Relaxed point defects in Zn3Te2Se (Cc)

Each is one defect in a periodic cell, named by the atoms that it adds and removes. Nearby atoms may have rearranged, and its site needn't be the most stable one. Unless it was free, the lattice is the bulk crystal's, which may come from another functional.

One interstitial Ar atom (ArSe12Te24Zn36), relaxed in r2SCAN+rVV10 with the lattice free:
73
Lattice="-0.0044 12.6475 -0.0062 -8.525 -6.3174 -6.8832 -4.8526 -12.6526 13.7854" pbc="T T T"
Zn -8.539 3.288 -6.796
Ar -8.494 -5.32 -4.219
Zn -6.063 -0.929 -3.458
Zn -9.56 1.057 -3.318
Zn -6.066 2.993 -3.329
Zn -5.831 7.364 -3.274
Te -3.596 -1.062 -2.532
Se -7.25 1.008 -2.493
Te -3.583 3.186 -2.534
Se -3.533 7.336 -2.468
Te -7.221 -3.041 -2.44
Te -7.202 5.145 -2.407
Zn -7.284 0.954 0
Zn -3.639 7.275 0.025
Zn -3.535 -1.077 0.092
Zn -3.706 3.316 0.084
Zn -10.963 -9.358 0.177
Zn -7.146 -7.396 0.198
Zn -7.317 -3.014 0.165
Zn -10.8 -1.035 0.174
Te -8.487 -5.252 0.932
Se -1.227 -1.087 0.873
Te -4.815 1.073 0.936
Te -1.225 3.234 0.866
Te -1.161 7.407 0.947
Te -8.473 -9.54 0.967
Te -4.828 -3.208 0.956
Se -8.474 -0.993 0.964
Se -4.826 5.323 0.972
Zn -12.148 -7.291 3.433
Zn -8.522 -0.938 3.446
Zn -4.898 -7.264 3.456
Zn -1.306 -1.109 3.522
Zn -12.003 -11.586 3.581
Zn -8.533 -9.63 3.581
Zn -8.392 -5.268 3.558
Zn -12.161 -3.264 3.56
Zn -4.923 -3.302 3.571
Zn -4.75 1.056 3.578
Zn -1.302 3.18 3.603
Se -9.688 -11.636 4.411
Te -9.683 -7.405 4.373
Se -6.075 -5.312 4.399
Te -2.445 -3.218 4.439
Te -9.678 -3.114 4.372
Te -6.055 -1.074 4.385
Se -2.469 1.016 4.443
Te -6.051 3.203 4.384
Te -2.443 5.334 4.43
Zn -9.736 -11.687 6.901
Zn -6.082 -5.372 6.888
Zn -2.451 0.955 6.899
Zn -13.218 -13.658 7.001
Zn -6.073 -9.359 7.013
Zn -9.534 -7.401 6.996
Zn -9.695 -3 6.991
Zn -5.918 -1.048 7.015
Se -10.895 -13.658 7.836
Te -7.248 -11.575 7.815
Te -10.899 -9.51 7.831
Se -7.224 -7.346 7.839
Te -3.612 -5.254 7.846
Te -10.786 -5.247 7.764
Te -7.221 -3.186 7.83
Se -3.598 -1.018 7.839
Te -3.593 3.139 7.83
Zn -7.264 -7.291 10.328
Zn -7.128 -11.6 10.438
Zn -7.279 -3.285 10.452
Se -4.796 1.013 11.2
Te -4.794 -7.386 11.265
Te -4.792 -3.134 11.259
Zn -4.856 -11.685 13.651
